Relaxed structures: P4/nmm ThOTe(001) on F-43m BN(100)

4 cells of ThOTe(001) on 10 of BN(100), with [010] along [02-1]; the film is strained by −2.3% and −2.3% in the plane and +5.1% along its normal. The learned potential PET-MAD placed the film on the substrate, for up to three pairs of terminations. DFT then relaxed up to 6 Å on each side of the interface, with the rest of the substrate held and the rest of the film rigid, and the same atoms of each slab alone.

The interface (80 B, 80 N, 24 O, 24 Te and 24 Th atoms), relaxed in r2SCAN+rVV10:
232
Lattice="-2.5531 7.6592 0 -7.6592 -2.5531 0 0 0 51.2" pbc="T T F"
B -5.109 0.002 6.691
B -0.003 0.002 6.691
B -7.662 2.555 6.691
B -2.556 2.555 6.691
B -5.109 5.108 6.691
N -7.661 -1.284 7.075
N -5.107 -1.267 7.072
N -7.66 1.286 7.072
N -5.107 1.27 7.075
N -2.554 1.286 7.072
N -7.661 3.823 7.075
N -5.107 3.839 7.072
N -2.554 3.823 7.075
N -5.107 6.376 7.075
N -2.554 6.392 7.072
B -6.383 -1.276 7.979
B -3.828 -1.276 7.979
B -6.382 1.277 7.979
B -3.83 1.277 7.979
B -1.276 1.277 7.979
B -8.935 3.831 7.979
B -6.383 3.83 7.979
B -3.828 3.83 7.979
B -1.277 3.83 7.979
B -3.83 6.383 7.979
N -6.395 0 8.886
N -3.817 0 8.887
N -1.289 0 8.886
N -8.948 2.553 8.886
N -6.37 2.553 8.887
N -3.842 2.553 8.886
N -1.264 2.553 8.887
N -8.923 5.106 8.887
N -6.395 5.106 8.886
N -3.817 5.106 8.887
B -7.658 0.001 9.794
B -5.106 0 9.793
B -2.552 0.001 9.794
B 0 0 9.793
B -7.659 2.553 9.793
B -5.105 2.554 9.794
B -2.553 2.553 9.793
B -7.658 5.107 9.794
B -5.106 5.106 9.793
B -2.552 5.107 9.794
N -7.659 -1.276 10.683
N -5.106 -1.276 10.683
N -7.659 1.276 10.683
N -5.106 1.277 10.683
N -2.553 1.276 10.683
N -7.659 3.83 10.683
N -5.106 3.83 10.683
N -2.553 3.83 10.683
N -5.106 6.383 10.683
N -2.553 6.383 10.683
B -6.383 -1.276 11.586
B -3.83 -1.276 11.586
B -6.383 1.276 11.586
B -3.83 1.276 11.586
B -1.276 1.277 11.586
B -8.936 3.83 11.586
B -6.383 3.83 11.586
B -3.83 3.83 11.586
B -1.276 3.83 11.586
B -3.83 6.383 11.586
N -6.383 0 12.488
N -3.83 0 12.488
N -1.276 0 12.488
N -8.936 2.553 12.488
N -6.383 2.553 12.488
N -3.83 2.553 12.488
N -1.276 2.553 12.488
N -8.936 5.106 12.488
N -6.383 5.106 12.488
N -3.83 5.106 12.488
B -7.659 0 13.391
B -5.106 0 13.391
B -2.553 0 13.391
B 0 0 13.391
B -7.659 2.553 13.391
B -5.106 2.553 13.391
B -2.553 2.553 13.391
B -7.659 5.106 13.391
B -5.106 5.106 13.391
B -2.553 5.106 13.391
N -7.659 -1.276 14.294
N -5.106 -1.276 14.294
N -7.659 1.276 14.294
N -5.106 1.277 14.294
N -2.553 1.276 14.294
N -7.659 3.83 14.294
N -5.106 3.83 14.294
N -2.553 3.83 14.294
N -5.106 6.383 14.294
N -2.553 6.383 14.294
B -6.383 -1.276 15.196
B -3.83 -1.276 15.196
B -6.383 1.276 15.196
B -3.83 1.276 15.196
B -1.276 1.277 15.196
B -8.936 3.83 15.196
B -6.383 3.83 15.196
B -3.83 3.83 15.196
B -1.276 3.83 15.196
B -3.83 6.383 15.196
N -6.383 0 16.099
N -3.83 0 16.099
N -1.276 0 16.099
N -8.936 2.553 16.099
N -6.383 2.553 16.099
N -3.83 2.553 16.099
N -1.276 2.553 16.099
N -8.936 5.106 16.099
N -6.383 5.106 16.099
N -3.83 5.106 16.099
B -7.658 -2.552 17
B -7.658 0.001 17
B -5.107 0.001 16.999
B -2.553 0 17
B -7.659 2.552 16.999
B -5.106 2.553 17.003
B -2.554 2.553 16.998
B -7.66 5.106 17.001
B -5.105 5.106 16.999
B -2.554 5.106 17.001
N -7.657 -1.29 17.901
N -5.109 -1.261 17.901
N -7.657 1.29 17.901
N -5.107 1.263 17.904
N -2.555 1.288 17.9
N -7.66 3.815 17.901
N -5.105 3.842 17.901
N -2.554 3.818 17.898
N -5.105 6.37 17.902
N -2.553 6.396 17.903
B -6.385 -1.273 18.82
B -6.385 1.276 18.822
B -3.831 1.278 18.816
B -1.277 1.283 18.809
B -8.935 3.825 18.817
B -6.38 3.828 18.811
B -3.828 3.829 18.817
B -1.279 3.831 18.809
B -6.383 6.381 18.808
B -3.828 6.379 18.818
N -6.407 0 19.732
N -3.818 -0.004 19.719
N -1.29 0.002 19.722
N -8.95 2.549 19.72
N -6.366 2.556 19.726
N -3.844 2.555 19.72
N -1.266 2.555 19.697
N -8.92 5.107 19.725
N -6.395 5.106 19.701
N -3.811 5.104 19.727
B -7.672 0.002 20.144
B -2.555 -0.001 20.119
B -5.104 2.54 20.149
B -7.654 5.107 20.121
B -2.549 5.116 20.149
Te -4.83 1.286 23.132
Te -0.985 2.559 23.15
Te -2.283 6.383 23.132
Te -6.098 5.119 23.154
Th -6.102 -1.27 24.769
Th -2.273 0.006 24.772
Th -7.379 2.562 24.767
Th -3.551 3.838 24.77
O -4.191 -0.627 26.079
O -6.739 0.647 26.081
O -0.358 0.643 26.076
O -2.911 1.923 26.075
O -5.465 3.199 26.081
O -8.022 4.474 26.079
O -1.635 4.475 26.078
O -4.188 5.753 26.083
Th -4.828 1.285 27.394
Th -0.996 2.561 27.39
Th -6.104 5.114 27.39
Th -2.274 6.389 27.394
Te -6.104 -1.269 28.955
Te -2.275 0.008 28.955
Te -7.381 2.561 28.955
Te -3.551 3.837 28.955
Te -4.829 1.285 31.267
Te -1 2.562 31.267
Te -6.106 5.115 31.267
Te -2.276 6.391 31.267
Th -6.106 -1.269 32.823
Th -2.277 0.007 32.823
Th -7.383 2.561 32.823
Th -3.553 3.837 32.823
O -4.19 -0.632 34.139
O -6.742 0.646 34.138
O -0.36 0.645 34.139
O -2.912 1.923 34.138
O -5.466 3.198 34.139
O -8.018 4.476 34.138
O -1.637 4.474 34.139
O -4.189 5.752 34.138
Th -4.827 1.285 35.453
Th -0.998 2.561 35.453
Th -6.104 5.114 35.453
Th -2.274 6.391 35.453
Te -6.104 -1.269 37.008
Te -2.275 0.008 37.008
Te -7.381 2.561 37.008
Te -3.551 3.837 37.008
Te -4.829 1.285 39.321
Te -1 2.562 39.321
Te -6.106 5.115 39.321
Te -2.276 6.391 39.321
Th -6.109 -1.269 40.865
Th -2.279 0.007 40.865
Th -7.385 2.56 40.865
Th -3.556 3.837 40.865
O -4.186 -0.633 42.173
O -6.74 0.645 42.171
O -0.357 0.644 42.173
O -2.91 1.922 42.171
O -5.463 3.197 42.173
O -8.016 4.475 42.171
O -1.633 4.473 42.173
O -4.187 5.751 42.171
Th -4.827 1.283 43.464
Th -0.997 2.56 43.464
Th -6.103 5.113 43.464
Th -2.273 6.39 43.464
Te -6.102 -1.271 45.052
Te -2.273 0.005 45.052
Te -7.379 2.558 45.052
Te -3.549 3.835 45.052

The strained slab of P4/nmm ThOTe(001) alone (24 O, 24 Te and 24 Th atoms), relaxed in r2SCAN+rVV10:
72
Lattice="-2.5531 7.6592 0 -7.6592 -2.5531 0 0 0 35.84" pbc="T T F"
Te -4.867 1.285 6.923
Te -1.038 2.561 6.923
Te -6.144 5.114 6.923
Te -2.314 6.391 6.923
Th -6.144 -1.268 8.555
Th -2.315 0.008 8.555
Th -7.421 2.561 8.555
Th -3.591 3.838 8.555
O -4.228 -0.63 9.863
O -6.782 0.646 9.863
O -0.399 0.646 9.863
O -2.952 1.923 9.863
O -5.505 3.199 9.863
O -8.058 4.476 9.863
O -1.675 4.476 9.863
O -4.229 5.752 9.863
Th -4.867 1.285 11.178
Th -1.038 2.561 11.178
Th -6.144 5.114 11.179
Th -2.314 6.391 11.178
Te -6.144 -1.268 12.741
Te -2.314 0.008 12.741
Te -7.42 2.561 12.741
Te -3.59 3.838 12.741
Te -4.869 1.286 15.053
Te -1.039 2.562 15.053
Te -6.145 5.115 15.053
Te -2.316 6.392 15.053
Th -6.146 -1.269 16.609
Th -2.316 0.008 16.609
Th -7.422 2.561 16.609
Th -3.593 3.837 16.609
O -4.229 -0.631 17.924
O -6.781 0.646 17.924
O -0.4 0.645 17.924
O -2.952 1.923 17.924
O -5.506 3.198 17.924
O -8.058 4.476 17.924
O -1.676 4.475 17.924
O -4.228 5.753 17.924
Th -4.867 1.285 19.239
Th -1.037 2.562 19.239
Th -6.143 5.115 19.239
Th -2.314 6.391 19.239
Te -6.144 -1.268 20.794
Te -2.314 0.008 20.794
Te -7.42 2.561 20.794
Te -3.59 3.838 20.794
Te -4.869 1.286 23.106
Te -1.039 2.562 23.106
Te -6.145 5.115 23.106
Te -2.316 6.392 23.106
Th -6.148 -1.269 24.651
Th -2.319 0.008 24.651
Th -7.425 2.561 24.651
Th -3.595 3.837 24.651
O -4.226 -0.632 25.959
O -6.779 0.646 25.957
O -0.396 0.644 25.959
O -2.95 1.922 25.957
O -5.502 3.197 25.959
O -8.056 4.475 25.957
O -1.673 4.474 25.959
O -4.226 5.752 25.957
Th -4.866 1.284 27.249
Th -1.036 2.56 27.249
Th -6.142 5.114 27.249
Th -2.313 6.39 27.249
Te -6.142 -1.271 28.838
Te -2.312 0.006 28.838
Te -7.418 2.559 28.838
Te -3.589 3.835 28.838

The interface (80 B, 80 N, 24 O, 24 Te and 24 Th atoms), relaxed in r2SCAN+rVV10:
232
Lattice="-2.5531 7.6592 0 -7.6592 -2.5531 0 0 0 53.76" pbc="T T F"
N -5.109 -1.272 7.367
N -7.662 1.281 7.367
N -2.555 1.281 7.367
N -5.109 3.834 7.367
N -2.556 6.387 7.367
B -6.102 -1.276 8.32
B -4.116 -1.275 8.32
B -8.655 1.277 8.32
B -6.669 1.278 8.32
B -3.549 1.277 8.32
B -1.563 1.278 8.32
B -9.222 3.831 8.32
B -6.102 3.83 8.32
B -4.116 3.831 8.32
B -3.549 6.383 8.32
N -6.384 0 9.145
N -3.83 0 9.145
N -1.278 0 9.145
N -8.937 2.553 9.145
N -6.383 2.553 9.145
N -3.831 2.553 9.145
N -1.277 2.553 9.145
N -8.936 5.106 9.145
N -6.384 5.106 9.145
N -3.83 5.106 9.145
B -7.659 -2.532 10.069
B -7.659 -0.02 10.07
B -5.106 0.021 10.069
B -2.553 -0.02 10.07
B -5.106 2.533 10.07
B -7.659 2.574 10.069
B -2.553 2.574 10.069
B -7.659 5.086 10.07
B -5.106 5.127 10.069
B -2.553 5.086 10.07
N -7.66 -1.277 10.96
N -5.107 -1.276 10.95
N -7.66 1.277 10.95
N -5.107 1.276 10.96
N -2.554 1.277 10.95
N -7.66 3.829 10.96
N -5.107 3.83 10.95
N -2.554 3.829 10.96
N -5.107 6.383 10.96
N -2.554 6.383 10.95
B -6.383 -1.276 11.859
B -3.83 -1.276 11.859
B -6.383 1.276 11.859
B -3.83 1.276 11.859
B -1.276 1.277 11.859
B -8.936 3.83 11.859
B -6.383 3.83 11.859
B -3.83 3.83 11.859
B -1.276 3.83 11.859
B -3.83 6.383 11.859
N -6.383 0 12.762
N -3.83 0 12.762
N -1.276 0 12.762
N -8.936 2.553 12.762
N -6.383 2.553 12.762
N -3.83 2.553 12.762
N -1.276 2.553 12.762
N -8.936 5.106 12.762
N -6.383 5.106 12.762
N -3.83 5.106 12.762
B -7.659 0 13.665
B -5.106 0 13.665
B -2.553 0 13.665
B 0 0 13.665
B -7.659 2.553 13.665
B -5.106 2.553 13.665
B -2.553 2.553 13.665
B -7.659 5.106 13.665
B -5.106 5.106 13.665
B -2.553 5.106 13.665
N -7.659 -1.276 14.567
N -5.106 -1.276 14.567
N -7.659 1.276 14.567
N -5.106 1.277 14.567
N -2.553 1.276 14.567
N -7.659 3.83 14.567
N -5.106 3.83 14.567
N -2.553 3.83 14.567
N -5.106 6.383 14.567
N -2.553 6.383 14.567
B -6.383 -1.276 15.47
B -3.83 -1.276 15.47
B -6.383 1.276 15.47
B -3.83 1.276 15.47
B -1.276 1.277 15.47
B -8.936 3.83 15.47
B -6.383 3.83 15.47
B -3.83 3.83 15.47
B -1.276 3.83 15.47
B -3.83 6.383 15.47
N -6.383 0 16.372
N -3.83 0 16.372
N -1.276 0 16.372
N -8.936 2.553 16.372
N -6.383 2.553 16.372
N -3.83 2.553 16.372
N -1.276 2.553 16.372
N -8.936 5.106 16.372
N -6.383 5.106 16.372
N -3.83 5.106 16.372
B -7.659 0 17.275
B -5.106 0 17.275
B -2.553 0 17.275
B 0 0 17.275
B -7.659 2.553 17.275
B -5.106 2.553 17.275
B -2.553 2.553 17.275
B -7.659 5.106 17.275
B -5.106 5.106 17.275
B -2.553 5.106 17.275
N -7.658 -1.277 18.18
N -5.103 -1.277 18.175
N -7.659 1.277 18.177
N -5.104 1.277 18.178
N -2.553 1.276 18.174
N -7.659 3.83 18.18
N -5.106 3.83 18.177
N -2.556 3.83 18.179
N -5.106 6.383 18.18
N -2.556 6.383 18.174
B -6.364 -1.277 19.078
B -3.844 -1.276 19.081
B -8.922 1.278 19.079
B -6.397 1.276 19.077
B -3.812 1.275 19.079
B -1.292 1.278 19.078
B -8.954 3.828 19.077
B -6.367 3.83 19.08
B -3.846 3.831 19.082
B -3.813 6.385 19.082
N -6.385 0.001 19.989
N -3.83 0.001 19.993
N -1.273 0.004 19.998
N -8.938 2.554 19.997
N -6.383 2.551 19.99
N -3.829 2.551 19.989
N -1.277 2.554 19.994
N -8.937 5.103 19.994
N -6.383 5.106 19.996
N -3.83 5.109 19.998
B -7.655 -2.269 20.846
B -7.658 -0.277 20.835
B -2.554 -0.277 20.837
B -5.109 0.286 20.831
B -5.106 2.264 20.83
B -7.657 2.835 20.836
B -2.556 2.832 20.834
B -7.659 4.824 20.84
B -2.555 4.822 20.845
B -5.108 5.393 20.841
N -7.652 -1.267 21.765
N -5.107 1.276 21.762
N -7.653 3.828 21.762
N -2.562 3.822 21.764
N -5.113 6.389 21.764
Te -5.097 1.283 24.832
Te -1.267 2.559 24.81
Te -6.374 5.112 24.812
Te -2.544 6.389 24.783
Th -6.375 -1.275 26.436
Th -2.538 0.005 26.436
Th -7.655 2.56 26.436
Th -3.819 3.841 26.435
O -4.457 -0.634 27.747
O -7.015 0.643 27.748
O -0.627 0.64 27.744
O -3.179 1.923 27.748
O -5.736 3.2 27.747
O -8.293 4.472 27.745
O -1.907 4.478 27.744
O -4.454 5.753 27.745
Th -5.097 1.283 29.053
Th -1.267 2.559 29.059
Th -6.373 5.112 29.057
Th -2.544 6.389 29.067
Te -6.373 -1.27 30.623
Te -2.544 0.006 30.623
Te -7.65 2.559 30.623
Te -3.82 3.836 30.623
Te -5.098 1.284 32.936
Te -1.269 2.56 32.936
Te -6.375 5.114 32.936
Te -2.545 6.39 32.936
Th -6.375 -1.27 34.492
Th -2.546 0.006 34.492
Th -7.652 2.559 34.492
Th -3.822 3.836 34.492
O -4.459 -0.633 35.807
O -7.011 0.645 35.807
O -0.629 0.643 35.807
O -3.181 1.921 35.807
O -5.735 3.196 35.807
O -8.287 4.474 35.807
O -1.906 4.473 35.807
O -4.458 5.751 35.807
Th -5.096 1.283 37.122
Th -1.267 2.56 37.122
Th -6.373 5.113 37.122
Th -2.543 6.39 37.122
Te -6.373 -1.27 38.677
Te -2.544 0.006 38.677
Te -7.65 2.559 38.677
Te -3.82 3.836 38.677
Te -5.098 1.284 40.989
Te -1.269 2.56 40.989
Te -6.375 5.114 40.989
Te -2.545 6.39 40.989
Th -6.378 -1.27 42.534
Th -2.548 0.006 42.534
Th -7.654 2.559 42.534
Th -3.825 3.836 42.534
O -4.455 -0.634 43.842
O -7.009 0.644 43.84
O -0.626 0.643 43.842
O -3.179 1.92 43.84
O -5.732 3.196 43.842
O -8.285 4.473 43.84
O -1.902 4.472 43.842
O -4.456 5.75 43.84
Th -5.096 1.282 45.132
Th -1.266 2.559 45.132
Th -6.372 5.112 45.132
Th -2.542 6.388 45.132
Te -6.371 -1.272 46.721
Te -2.542 0.004 46.721
Te -7.648 2.557 46.721
Te -3.818 3.834 46.721
